Relaxed structures from a DFT study of Co on Mo's site in free-standing monolayer 2H-MoTe2

They can include metastable forms and reference structures, such as a clean host or a free molecule. Learned potentials proposed many of the starting structures, and made any amorphous part.

A slab (CoMo35Te72, charge -1, net moment 4 μB), relaxed in r2SCAN+rVV10:
108
Lattice="21.2375 0 0 -10.6187 18.3922 0 0 0 20" pbc="T T F"
Te 7.092 2.044 8.214
Te 10.627 2.044 8.206
Te 14.167 2.034 8.21
Te 17.719 2.027 8.219
Te 3.569 2.06 8.188
Te -1.758 5.134 8.17
Te 1.775 5.127 8.187
Te 5.314 5.121 8.214
Te 8.857 5.114 8.207
Te 12.399 5.11 8.21
Te 15.943 5.106 8.213
Te -3.538 8.178 8.208
Te 0.002 8.176 8.216
Te 3.54 8.181 8.201
Te 7.083 8.182 8.206
Te 10.624 8.183 8.209
Te 14.163 8.177 8.203
Te -5.306 11.241 8.207
Te -1.77 11.241 8.201
Te 1.762 11.239 8.202
Te 5.297 11.234 8.202
Te 8.845 11.252 8.211
Te 12.392 11.253 8.213
Te -7.059 14.306 8.179
Te -3.538 14.307 8.215
Te -0.005 14.3 8.202
Te 3.527 14.298 8.214
Te 7.044 14.286 8.179
Te 10.616 14.325 8.21
Te 5.268 17.348 8.172
Te -5.291 17.368 8.188
Te -1.764 17.369 8.202
Te 1.757 17.364 8.203
Te 0.022 2.001 8.314
Te -8.866 17.408 8.3
Te 8.817 17.355 8.268
Co 0.121 0.047 10.001
Mo 3.634 0.043 10
Mo 10.616 -0.001 10
Mo 1.859 3.129 10
Mo 5.321 3.072 10
Mo 8.864 3.07 10
Mo 12.396 3.062 10
Mo 15.935 3.06 10
Mo -1.788 3.158 10
Mo -3.513 6.135 10
Mo -0.003 6.121 10
Mo 7.09 6.142 10
Mo 10.627 6.136 10
Mo 14.17 6.138 10
Mo 3.53 6.151 10
Mo -5.31 9.198 10
Mo -1.773 9.207 10
Mo 1.777 9.204 10
Mo 5.306 9.197 10
Mo 8.85 9.204 10
Mo 12.4 9.201 10
Mo 3.528 12.249 10
Mo -7.064 12.28 10
Mo -3.534 12.255 10
Mo -0.006 12.259 10
Mo 7.051 12.258 10
Mo 10.618 12.273 10
Mo 8.784 15.241 9.999
Mo -8.799 15.273 10
Mo -5.317 15.333 10
Mo -1.762 15.33 10
Mo 1.753 15.323 10
Mo 5.301 15.326 10
Mo -3.527 18.377 10
Mo 3.523 18.37 10
Mo 6.961 18.361 9.999
Te 0.022 2.001 11.686
Te -8.866 17.408 11.701
Te 8.818 17.356 11.729
Te 7.092 2.044 11.787
Te 10.628 2.044 11.794
Te 14.167 2.034 11.79
Te 17.718 2.027 11.781
Te 3.569 2.06 11.813
Te -1.758 5.134 11.83
Te 1.775 5.127 11.813
Te 5.314 5.121 11.786
Te 8.857 5.114 11.793
Te 12.399 5.11 11.79
Te 15.943 5.106 11.787
Te -3.538 8.178 11.792
Te 0.002 8.176 11.784
Te 3.54 8.181 11.799
Te 7.083 8.183 11.794
Te 10.624 8.183 11.791
Te 14.163 8.177 11.797
Te -5.306 11.241 11.794
Te -1.77 11.241 11.8
Te 1.762 11.239 11.798
Te 5.297 11.234 11.798
Te 8.844 11.252 11.789
Te 12.392 11.253 11.787
Te -7.059 14.306 11.821
Te -3.538 14.307 11.785
Te -0.005 14.3 11.798
Te 3.527 14.298 11.786
Te 7.045 14.286 11.82
Te 10.615 14.325 11.79
Te 5.269 17.348 11.827
Te -5.291 17.368 11.812
Te -1.764 17.369 11.799
Te 1.757 17.364 11.797

A slab (CoMo35Te72, charge -1), relaxed in HSE06:
108
Lattice="21.0747 0 0 -10.5374 18.2512 0 0 0 20" pbc="T T F"
Te 3.57 2.048 8.175
Te 7.042 2.022 8.23
Te 10.537 2.029 8.211
Te 14.033 2.022 8.23
Te 17.505 2.048 8.175
Te -1.754 5.033 8.188
Te 1.754 5.033 8.188
Te 5.269 5.091 8.227
Te 8.783 5.08 8.214
Te 12.291 5.08 8.214
Te 15.806 5.091 8.227
Te -3.509 8.108 8.209
Te 0 8.07 8.242
Te 3.509 8.108 8.209
Te 7.027 8.126 8.211
Te 10.537 8.13 8.218
Te 14.047 8.126 8.211
Te -1.751 11.141 8.208
Te 1.751 11.141 8.208
Te -5.261 11.151 8.214
Te 5.261 11.151 8.214
Te 8.778 11.179 8.221
Te 12.297 11.179 8.221
Te -7.002 14.198 8.189
Te -3.506 14.192 8.228
Te 0 14.179 8.209
Te 3.506 14.192 8.228
Te 7.002 14.198 8.189
Te 10.537 14.233 8.217
Te -5.217 17.228 8.178
Te -1.737 17.226 8.204
Te 1.737 17.226 8.204
Te 5.217 17.228 8.179
Te -8.742 17.288 8.333
Te 8.742 17.288 8.333
Te 0 1.765 8.464
Mo 3.698 0.089 10
Mo 17.377 0.089 10
Mo 1.887 3.054 10
Mo 5.278 3.054 10
Mo 8.796 3.051 10
Mo 12.279 3.051 10
Mo 15.797 3.054 10
Mo 19.187 3.054 10
Mo 0 6.002 10
Mo -3.482 6.094 10
Mo 3.482 6.094 10
Mo 7.036 6.105 10
Mo 10.537 6.096 10
Mo 14.039 6.105 10
Mo -5.265 9.123 10
Mo -1.767 9.122 10
Mo 1.767 9.122 10
Mo 5.265 9.123 10
Mo 8.777 9.146 10
Mo 12.298 9.146 10
Mo -7.004 12.187 10
Mo -3.501 12.152 10
Mo 0 12.154 10
Mo 3.501 12.152 10
Mo 7.004 12.187 10
Mo 10.537 12.198 10
Mo -8.721 15.174 10
Mo -5.276 15.221 10
Mo -1.737 15.208 10
Mo 1.737 15.208 10
Mo 5.276 15.221 10
Mo 8.721 15.174 10
Co 10.537 17.894 10
Mo -3.482 18.213 10
Mo 0 18.246 10
Mo 3.482 18.213 10
Te 0 1.765 11.536
Te -8.742 17.288 11.667
Te 8.742 17.288 11.667
Te 3.57 2.048 11.825
Te 7.042 2.022 11.77
Te 10.537 2.029 11.789
Te 14.033 2.022 11.771
Te 17.505 2.048 11.825
Te -1.754 5.033 11.812
Te 1.754 5.033 11.812
Te 5.269 5.091 11.773
Te 8.783 5.08 11.787
Te 12.291 5.08 11.787
Te 15.806 5.091 11.774
Te -3.509 8.108 11.791
Te 0 8.07 11.758
Te 3.509 8.108 11.791
Te 7.027 8.126 11.789
Te 10.537 8.13 11.782
Te 14.047 8.126 11.789
Te -1.751 11.141 11.792
Te 1.751 11.141 11.792
Te -5.261 11.151 11.786
Te 5.261 11.151 11.786
Te 8.778 11.179 11.779
Te 12.297 11.179 11.779
Te -7.002 14.198 11.811
Te -3.506 14.192 11.772
Te 0 14.179 11.791
Te 3.506 14.192 11.772
Te 7.002 14.198 11.811
Te 10.537 14.233 11.783
Te -5.217 17.228 11.822
Te -1.737 17.226 11.796
Te 1.737 17.226 11.796
Te 5.217 17.228 11.822

A slab (CoMo35Te72, charge -1, net moment 4 μB), relaxed in HSE06:
108
Lattice="21.0747 0 0 -10.5374 18.2512 0 0 0 20" pbc="T T F"
Te -1.76 5.157 8.125
Te 5.194 17.199 8.125
Te 3.501 2.007 8.226
Te 7.024 2.024 8.215
Te 10.53 2.03 8.208
Te 14.043 2.02 8.215
Te 1.736 5.095 8.185
Te 5.252 5.067 8.222
Te 8.773 5.072 8.216
Te 12.294 5.071 8.223
Te 15.811 5.083 8.216
Te -3.516 8.128 8.217
Te 0.004 8.128 8.223
Te 3.514 8.117 8.211
Te 7.023 8.114 8.209
Te 10.532 8.118 8.215
Te 14.046 8.119 8.208
Te -5.252 11.147 8.206
Te -1.747 11.157 8.205
Te 1.756 11.156 8.205
Te 5.267 11.153 8.212
Te 8.776 11.171 8.222
Te 12.298 11.158 8.215
Te -6.977 14.158 8.196
Te -3.488 14.183 8.212
Te 0.003 14.189 8.206
Te 3.502 14.186 8.223
Te 6.996 14.204 8.187
Te 10.552 14.216 8.225
Te -8.667 17.173 8.185
Te -5.21 17.216 8.195
Te -1.741 17.229 8.207
Te 1.743 17.235 8.218
Te -0.062 1.993 8.33
Te 17.572 2.023 8.281
Te 8.786 17.312 8.332
Mo 10.53 0.006 10
Mo 5.27 3.034 9.999
Mo 8.78 3.041 9.999
Mo 12.283 3.029 10
Mo 1.779 3.127 9.999
Mo 15.765 3.067 10
Mo -1.783 3.283 10
Mo -3.488 6.099 10
Mo -0.026 6.09 9.999
Mo 3.485 6.095 9.999
Mo 7.016 6.09 9.999
Mo 10.529 6.089 9.999
Mo 14.057 6.102 10
Mo -1.758 9.145 9.999
Mo 1.768 9.142 9.999
Mo 5.272 9.126 9.999
Mo 8.772 9.132 9.999
Mo 12.294 9.128 9.999
Mo 15.798 9.131 9.999
Mo -6.996 12.15 9.999
Mo -3.496 12.158 9.999
Mo 0.004 12.167 9.999
Mo 3.506 12.153 9.999
Mo 7.004 12.188 9.999
Mo 10.546 12.173 9.999
Mo -8.695 15.16 9.998
Mo -5.236 15.192 9.999
Mo -1.739 15.203 9.999
Mo 1.741 15.203 10
Mo 5.251 15.231 10
Mo 8.724 15.15 9.999
Co -10.354 18.147 9.999
Mo -6.938 18.201 9.999
Mo -3.482 18.238 9.999
Mo 3.515 18.226 10
Mo 6.806 18.154 10
Te -0.061 1.995 11.67
Te 17.573 2.023 11.72
Te 8.787 17.312 11.668
Te 3.502 2.006 11.771
Te 7.024 2.024 11.784
Te 10.53 2.03 11.791
Te 14.042 2.02 11.785
Te 1.737 5.095 11.813
Te 5.252 5.067 11.776
Te 8.773 5.073 11.783
Te 12.294 5.071 11.776
Te 15.811 5.083 11.784
Te -3.516 8.128 11.782
Te 0.005 8.129 11.775
Te 3.514 8.117 11.787
Te 7.023 8.114 11.788
Te 10.532 8.119 11.783
Te 14.045 8.119 11.791
Te -5.253 11.147 11.792
Te -1.747 11.157 11.793
Te 1.756 11.156 11.793
Te 5.267 11.152 11.787
Te 8.777 11.171 11.776
Te 12.298 11.158 11.783
Te -6.977 14.159 11.802
Te -3.489 14.183 11.787
Te 0.003 14.188 11.793
Te 3.502 14.185 11.776
Te 6.996 14.203 11.812
Te 10.552 14.216 11.773
Te -8.667 17.173 11.812
Te -5.211 17.216 11.803
Te -1.741 17.229 11.792
Te 1.743 17.235 11.782
Te -1.76 5.157 11.875
Te 5.194 17.199 11.875

A slab (CoMo35Te72, charge -1), relaxed in HSE06:
108
Lattice="21.0747 0 0 -10.5374 18.2512 0 0 0 20" pbc="T T F"
Te -1.748 5.121 8.149
Te 1.75 5.121 8.149
Te 3.532 2.033 8.226
Te 7.036 2.014 8.22
Te 10.538 2.026 8.209
Te 14.04 2.016 8.22
Te 17.545 2.033 8.226
Te 5.258 5.081 8.23
Te 8.778 5.069 8.218
Te 12.298 5.069 8.218
Te 15.819 5.081 8.23
Te -3.515 8.128 8.209
Te 0.001 8.119 8.237
Te 3.516 8.128 8.209
Te 7.028 8.116 8.208
Te 10.538 8.115 8.218
Te 14.048 8.116 8.208
Te -5.26 11.149 8.213
Te 5.262 11.149 8.213
Te -1.75 11.155 8.203
Te 1.751 11.156 8.203
Te 8.778 11.162 8.219
Te 12.299 11.162 8.22
Te -6.982 14.18 8.183
Te -3.495 14.184 8.223
Te 0.001 14.184 8.207
Te 3.496 14.184 8.222
Te 6.983 14.18 8.183
Te 10.538 14.212 8.221
Te -5.192 17.201 8.156
Te -1.734 17.227 8.206
Te 1.735 17.227 8.207
Te 5.192 17.201 8.156
Te -8.733 17.253 8.322
Te 8.733 17.253 8.32
Te 0.001 1.914 8.441
Mo 5.293 3.044 10
Mo 8.79 3.035 10
Mo 12.286 3.035 10
Mo 15.783 3.045 10
Mo -1.838 3.214 10
Mo 1.841 3.213 10
Mo -3.472 6.115 10
Mo 0.001 6.062 10
Mo 3.474 6.115 10
Mo 7.027 6.101 10
Mo 10.538 6.084 10
Mo 14.049 6.101 10
Mo -1.771 9.148 10
Mo 1.773 9.148 10
Mo 5.276 9.126 10
Mo 8.776 9.131 10
Mo 12.301 9.131 10
Mo 15.8 9.126 10
Mo -7.004 12.177 10
Mo -3.498 12.152 10
Mo 0 12.162 10
Mo 3.499 12.153 10
Mo 7.006 12.176 10
Mo 10.538 12.176 10
Mo -8.705 15.129 10
Mo 8.706 15.129 9.999
Mo -5.257 15.207 10
Mo -1.736 15.205 10
Mo 1.737 15.205 10
Mo 5.257 15.207 10
Co 10.536 18.026 10
Mo -6.819 18.224 10
Mo -3.484 18.213 10
Mo 0 18.249 10
Mo 3.485 18.214 10
Mo 6.82 18.223 9.999
Te 0.001 1.913 11.559
Te -8.733 17.253 11.677
Te 8.733 17.253 11.679
Te 3.532 2.033 11.774
Te 7.036 2.014 11.78
Te 10.538 2.026 11.79
Te 14.04 2.015 11.78
Te 17.545 2.032 11.773
Te 5.258 5.081 11.77
Te 8.778 5.069 11.783
Te 12.298 5.069 11.782
Te 15.819 5.081 11.77
Te -3.515 8.128 11.791
Te 0.001 8.119 11.763
Te 3.516 8.128 11.791
Te 7.028 8.116 11.792
Te 10.538 8.115 11.782
Te 14.048 8.116 11.792
Te -5.26 11.149 11.787
Te 5.262 11.149 11.786
Te -1.75 11.155 11.797
Te 1.751 11.156 11.797
Te 8.778 11.162 11.781
Te 12.299 11.162 11.78
Te -6.982 14.18 11.817
Te -3.495 14.184 11.777
Te 0.001 14.184 11.793
Te 3.496 14.184 11.777
Te 6.983 14.18 11.816
Te 10.538 14.213 11.779
Te -5.192 17.201 11.844
Te -1.734 17.227 11.794
Te 1.736 17.227 11.793
Te 5.193 17.201 11.844
Te -1.748 5.121 11.851
Te 1.75 5.121 11.851

A slab (CoMo35Te72, charge -2, net moment 1 μB), relaxed in r2SCAN+rVV10:
108
Lattice="21.2375 0 0 -10.6187 18.3922 0 0 0 20" pbc="T T F"
Te -1.756 5.165 8.145
Te 1.758 5.165 8.145
Te -5.26 17.337 8.149
Te 5.261 17.337 8.149
Te 3.532 2.039 8.221
Te 7.075 2.028 8.218
Te 10.62 2.04 8.205
Te 14.164 2.028 8.218
Te 17.707 2.039 8.221
Te 5.287 5.114 8.223
Te 8.842 5.104 8.213
Te 12.397 5.104 8.213
Te 15.952 5.114 8.223
Te -3.537 8.194 8.203
Te 0.001 8.19 8.226
Te 3.539 8.194 8.203
Te 7.076 8.175 8.206
Te 10.62 8.175 8.211
Te 14.163 8.175 8.205
Te -5.297 11.237 8.201
Te -1.763 11.248 8.198
Te 1.764 11.248 8.198
Te 5.299 11.237 8.201
Te 8.839 11.246 8.22
Te 12.4 11.246 8.22
Te -7.048 14.293 8.178
Te -3.531 14.299 8.222
Te 0.001 14.3 8.198
Te 3.532 14.299 8.221
Te 7.049 14.293 8.178
Te 10.619 14.299 8.196
Te -1.757 17.362 8.203
Te 1.758 17.362 8.204
Te -8.858 17.386 8.35
Te 8.86 17.386 8.349
Te 0.001 1.942 8.434
Mo 5.31 3.062 10
Mo 8.853 3.055 10
Mo 12.386 3.055 10
Mo 15.928 3.062 10
Mo -1.84 3.242 10
Mo 1.842 3.241 10
Mo 0.001 6.125 10
Mo 7.072 6.139 10
Mo 10.619 6.128 10
Mo 14.167 6.139 10
Mo -3.493 6.166 10
Mo 3.495 6.166 10
Mo -5.307 9.202 10
Mo -1.779 9.223 10
Mo 1.781 9.223 10
Mo 5.308 9.202 10
Mo 8.843 9.192 10
Mo 12.396 9.192 10
Mo -3.528 12.245 10
Mo 3.529 12.246 10
Mo -7.04 12.271 10
Mo 0 12.266 10
Mo 7.041 12.27 10
Mo 10.619 12.268 10
Mo 8.805 15.205 10
Mo 12.435 15.204 10
Mo -5.309 15.336 10
Mo -1.748 15.324 10
Mo 1.75 15.323 10
Mo 5.31 15.336 10
Co 10.619 18.242 10
Mo -3.531 18.348 10
Mo 3.533 18.349 10
Mo -6.896 18.365 10
Mo 0 18.389 10
Mo 6.898 18.364 10
Te 0.001 1.942 11.566
Te -8.858 17.386 11.65
Te 8.859 17.386 11.651
Te 3.532 2.039 11.779
Te 7.075 2.028 11.782
Te 10.619 2.04 11.795
Te 14.164 2.028 11.783
Te 17.707 2.039 11.779
Te 5.287 5.114 11.777
Te 8.842 5.104 11.787
Te 12.397 5.104 11.787
Te 15.952 5.114 11.777
Te -3.537 8.194 11.797
Te 0.001 8.19 11.774
Te 3.539 8.194 11.798
Te 7.076 8.175 11.795
Te 10.62 8.175 11.79
Te 14.163 8.175 11.795
Te -5.297 11.237 11.799
Te -1.763 11.248 11.803
Te 1.764 11.248 11.802
Te 5.299 11.237 11.799
Te 8.839 11.246 11.78
Te 12.4 11.246 11.78
Te -7.048 14.293 11.822
Te -3.531 14.299 11.778
Te 0.001 14.3 11.803
Te 3.532 14.299 11.779
Te 7.05 14.293 11.822
Te 10.619 14.299 11.804
Te -1.757 17.362 11.797
Te 1.758 17.362 11.796
Te -1.756 5.165 11.855
Te 1.758 5.165 11.855
Te -5.26 17.338 11.851
Te 5.261 17.337 11.851

A slab (CoMo35Te72, charge -2, net moment 3 μB), relaxed in r2SCAN+rVV10:
108
Lattice="21.2375 0 0 -10.6187 18.3922 0 0 0 20" pbc="T T F"
Te -1.745 5.185 8.121
Te 1.767 5.182 8.145
Te -5.264 17.34 8.146
Te 5.235 17.314 8.123
Te 3.537 2.046 8.224
Te 7.079 2.029 8.22
Te 10.623 2.04 8.202
Te 14.173 2.023 8.212
Te 5.293 5.12 8.222
Te 8.848 5.105 8.211
Te 12.405 5.1 8.219
Te 15.959 5.102 8.216
Te -3.537 8.186 8.212
Te 0.006 8.2 8.222
Te 3.543 8.201 8.202
Te 7.081 8.177 8.206
Te 10.624 8.175 8.209
Te 14.166 8.171 8.203
Te -5.302 11.237 8.201
Te -1.768 11.248 8.196
Te 5.297 11.237 8.201
Te 8.841 11.248 8.22
Te 12.399 11.246 8.22
Te 1.759 11.25 8.197
Te -7.054 14.299 8.176
Te -3.536 14.301 8.223
Te -0.006 14.299 8.196
Te 3.518 14.289 8.215
Te 7.036 14.29 8.183
Te 10.613 14.304 8.199
Te -1.76 17.363 8.201
Te 1.755 17.362 8.211
Te 17.745 2.013 8.262
Te 8.854 17.382 8.349
Te 0.026 1.973 8.417
Te -8.877 17.407 8.361
Mo 10.613 0 10
Mo 12.395 3.043 10
Mo 5.315 3.069 10
Mo 8.862 3.057 10
Mo 15.924 3.062 10
Mo -1.79 3.299 10
Mo 1.849 3.258 10
Mo -3.491 6.141 10
Mo 0.006 6.141 10
Mo 7.079 6.14 10
Mo 10.623 6.129 10
Mo 14.183 6.136 10
Mo 3.502 6.176 10
Mo -5.313 9.203 10
Mo -1.774 9.225 10
Mo 1.784 9.229 10
Mo 5.312 9.205 10
Mo 8.849 9.194 10
Mo 12.4 9.188 10
Mo -3.532 12.244 10
Mo 3.523 12.243 10
Mo -7.044 12.275 10
Mo -0.007 12.267 10
Mo 7.04 12.267 10
Mo 10.62 12.268 10
Mo 8.794 15.213 10
Mo 12.433 15.212 10
Mo -5.316 15.341 9.999
Mo -1.751 15.326 10
Mo 1.746 15.314 10
Mo 5.282 15.329 10
Mo -3.534 18.345 9.999
Mo 6.86 18.28 10
Co 10.583 18.287 10.001
Mo -6.895 18.369 9.999
Mo 3.542 18.352 10
Te 0.026 1.974 11.583
Te -8.876 17.406 11.639
Te 17.745 2.013 11.738
Te 8.854 17.382 11.653
Te 3.537 2.046 11.775
Te 7.079 2.029 11.779
Te 10.623 2.04 11.797
Te 14.173 2.024 11.788
Te 5.293 5.119 11.777
Te 8.848 5.105 11.788
Te 12.405 5.1 11.781
Te 15.959 5.102 11.785
Te -3.537 8.186 11.788
Te 0.006 8.2 11.777
Te 3.543 8.201 11.798
Te 7.081 8.177 11.793
Te 10.624 8.175 11.79
Te 14.166 8.171 11.797
Te -5.302 11.238 11.799
Te -1.768 11.248 11.803
Te 5.297 11.237 11.799
Te 8.841 11.248 11.781
Te 12.399 11.246 11.78
Te 1.759 11.25 11.803
Te -7.054 14.299 11.823
Te -3.536 14.301 11.776
Te -0.006 14.299 11.803
Te 3.518 14.289 11.785
Te 7.036 14.29 11.818
Te 10.613 14.304 11.801
Te -1.76 17.363 11.797
Te 1.755 17.362 11.789
Te -1.744 5.186 11.879
Te 1.767 5.182 11.854
Te -5.264 17.34 11.853
Te 5.234 17.315 11.878

A slab (CoMo35Te72, charge -2, net moment 1 μB), relaxed in r2SCAN+rVV10:
108
Lattice="21.2375 0 0 -10.6187 18.3922 0 0 0 20" pbc="T T F"
Te 7.004 14.241 8.031
Te -7.034 14.277 8.04
Te 8.72 17.279 7.967
Te 10.624 2.046 8.13
Te 14.189 2.049 8.141
Te 8.841 5.103 8.137
Te 12.402 5.103 8.139
Te -3.523 8.168 8.146
Te 3.519 8.175 8.136
Te 7.065 8.161 8.128
Te 10.621 8.163 8.122
Te 14.174 8.16 8.128
Te -5.294 11.225 8.112
Te -1.763 11.23 8.124
Te 1.752 11.229 8.125
Te 5.28 11.214 8.105
Te 8.831 11.22 8.089
Te 12.404 11.229 8.098
Te -3.524 14.298 8.117
Te -0.004 14.298 8.111
Te 3.507 14.288 8.1
Te 10.614 14.291 8.053
Te -8.783 17.355 8.063
Te -5.256 17.36 8.05
Te -1.753 17.371 8.116
Te 1.763 17.37 8.118
Te 5.262 17.353 8.071
Te 7.061 2.044 8.151
Te 3.484 2.1 8.179
Te 17.779 2.073 8.176
Te -1.734 5.09 8.198
Te 1.742 5.105 8.191
Te 5.281 5.116 8.164
Te 15.961 5.106 8.161
Te -0.002 8.163 8.176
Te 0.022 1.742 8.6
Co 10.507 17.725 9.6
Mo -8.785 15.292 9.81
Mo 8.75 15.273 9.799
Mo 3.683 0.008 9.875
Mo 8.858 3.058 9.926
Mo 12.397 3.055 9.925
Mo 15.951 3.058 9.947
Mo 7.078 6.133 9.932
Mo 10.621 6.125 9.922
Mo 14.169 6.128 9.933
Mo -5.306 9.2 9.923
Mo -1.774 9.218 9.944
Mo 1.774 9.217 9.942
Mo 5.297 9.199 9.919
Mo 8.843 9.196 9.902
Mo 12.396 9.194 9.904
Mo -7.061 12.277 9.885
Mo -3.533 12.253 9.909
Mo -0.005 12.269 9.919
Mo 3.525 12.256 9.904
Mo 7.052 12.251 9.88
Mo 10.609 12.254 9.855
Mo -5.319 15.33 9.878
Mo -1.754 15.329 9.908
Mo 1.757 15.321 9.905
Mo 5.295 15.303 9.87
Mo -3.529 18.353 9.912
Mo 0.005 18.389 9.917
Mo 3.541 18.372 9.909
Mo 7.008 18.364 9.867
Mo 5.305 3.072 9.951
Mo 0.001 6.148 10.006
Mo -3.523 6.156 9.959
Mo 3.519 6.18 9.957
Mo -1.786 3.15 10.075
Mo 1.816 3.183 10.076
Te -8.993 17.508 11.424
Te 8.921 17.399 11.499
Te 10.608 14.346 11.588
Te 7.085 2.019 11.708
Te 10.625 2.036 11.717
Te 14.168 2.023 11.713
Te 17.699 1.976 11.747
Te 5.303 5.12 11.73
Te 8.85 5.104 11.717
Te 12.393 5.103 11.716
Te 15.939 5.105 11.734
Te -3.546 8.203 11.738
Te 3.544 8.212 11.744
Te 7.082 8.186 11.709
Te 10.619 8.184 11.698
Te 14.155 8.183 11.712
Te 5.307 11.249 11.697
Te -5.319 11.258 11.699
Te -1.775 11.264 11.723
Te 1.767 11.264 11.719
Te 8.85 11.26 11.67
Te 12.38 11.267 11.666
Te -7.099 14.336 11.678
Te -3.552 14.313 11.678
Te -0.002 14.31 11.711
Te 3.539 14.303 11.685
Te 7.071 14.301 11.669
Te -5.297 17.337 11.722
Te 5.306 17.328 11.69
Te -1.761 17.362 11.711
Te 1.774 17.361 11.705
Te 3.565 2.005 11.755
Te -1.776 5.176 11.834
Te 1.788 5.198 11.838
Te -0.001 8.222 11.751
Te 0.023 2.305 12.033

A slab (CoMo35Te72, charge -2, net moment 3 μB), relaxed in r2SCAN+rVV10:
108
Lattice="21.2375 0 0 -10.6187 18.3922 0 0 0 20" pbc="T T F"
Te 0.005 2.128 8.04
Te 3.572 2.052 8.037
Te -1.777 5.199 8.01
Te 1.777 5.176 8.044
Te -8.712 17.312 7.96
Te -5.225 17.345 8.031
Te 7.114 2.043 8.088
Te 10.648 2.04 8.121
Te 5.319 5.133 8.091
Te 8.868 5.119 8.117
Te 12.412 5.102 8.143
Te 15.949 5.082 8.139
Te -3.548 8.189 8.125
Te 0.003 8.208 8.105
Te 3.549 8.202 8.103
Te 7.09 8.197 8.129
Te 10.624 8.188 8.135
Te 14.159 8.176 8.127
Te -5.309 11.239 8.115
Te -1.766 11.246 8.107
Te 1.77 11.254 8.123
Te 5.304 11.254 8.138
Te 12.372 11.263 8.146
Te -7.051 14.281 8.077
Te -3.514 14.29 8.102
Te 0.013 14.298 8.119
Te -1.735 17.361 8.1
Te 1.781 17.355 8.145
Te 17.735 1.934 8.238
Te 14.189 2.014 8.157
Te 8.839 11.271 8.163
Te 3.541 14.299 8.17
Te 7.068 14.339 8.212
Te 10.549 14.359 8.177
Te 5.301 17.32 8.152
Te 9.055 17.512 8.574
Co 0.605 0.235 9.597
Mo 1.798 3.134 9.797
Mo -6.986 18.356 9.798
Mo 12.403 3.049 9.93
Mo 5.325 3.068 9.851
Mo 8.868 3.065 9.899
Mo -1.758 3.27 9.86
Mo -3.505 6.137 9.907
Mo -0.012 6.147 9.87
Mo 7.085 6.137 9.9
Mo 10.63 6.137 9.92
Mo 14.185 6.139 9.925
Mo 3.531 6.152 9.879
Mo -5.315 9.209 9.917
Mo -1.768 9.217 9.904
Mo 1.776 9.208 9.904
Mo 5.303 9.2 9.92
Mo 8.856 9.206 9.932
Mo 12.398 9.202 9.926
Mo 3.523 12.243 9.942
Mo -7.059 12.275 9.911
Mo -3.532 12.255 9.904
Mo -0.011 12.259 9.916
Mo -8.801 15.293 9.87
Mo -5.286 15.334 9.87
Mo -1.758 15.323 9.902
Mo 1.747 15.31 9.94
Mo -3.516 18.376 9.876
Mo -0.002 18.39 9.916
Mo 15.932 3.064 9.95
Mo 7.04 12.249 9.959
Mo 10.618 12.287 9.951
Mo 5.264 15.32 10.007
Mo 3.528 18.356 9.957
Mo 8.789 15.262 10.08
Mo 6.91 18.253 10.076
Te -0.032 1.879 11.428
Te -8.916 17.437 11.498
Te 3.522 2.026 11.594
Te 7.069 2.041 11.662
Te 10.617 2.043 11.709
Te 14.173 2.033 11.734
Te 17.786 2.042 11.688
Te 1.758 5.087 11.656
Te 5.296 5.094 11.663
Te 8.849 5.106 11.696
Te 12.406 5.108 11.708
Te 15.963 5.115 11.716
Te -1.735 5.164 11.746
Te -3.534 8.184 11.696
Te 0.005 8.173 11.679
Te 3.531 8.161 11.698
Te 7.077 8.168 11.706
Te 10.628 8.179 11.717
Te 14.168 8.18 11.719
Te -1.776 11.24 11.71
Te 1.746 11.225 11.718
Te 5.283 11.214 11.742
Te 8.849 11.25 11.733
Te -5.303 11.251 11.708
Te 12.405 11.256 11.713
Te -7.048 14.332 11.688
Te -3.541 14.311 11.681
Te -0.025 14.293 11.72
Te -5.306 17.376 11.665
Te -1.779 17.368 11.695
Te 1.733 17.358 11.731
Te 3.485 14.268 11.755
Te 7.01 14.253 11.823
Te 10.677 14.338 11.755
Te 5.184 17.315 11.873
Te 8.598 17.234 12.04
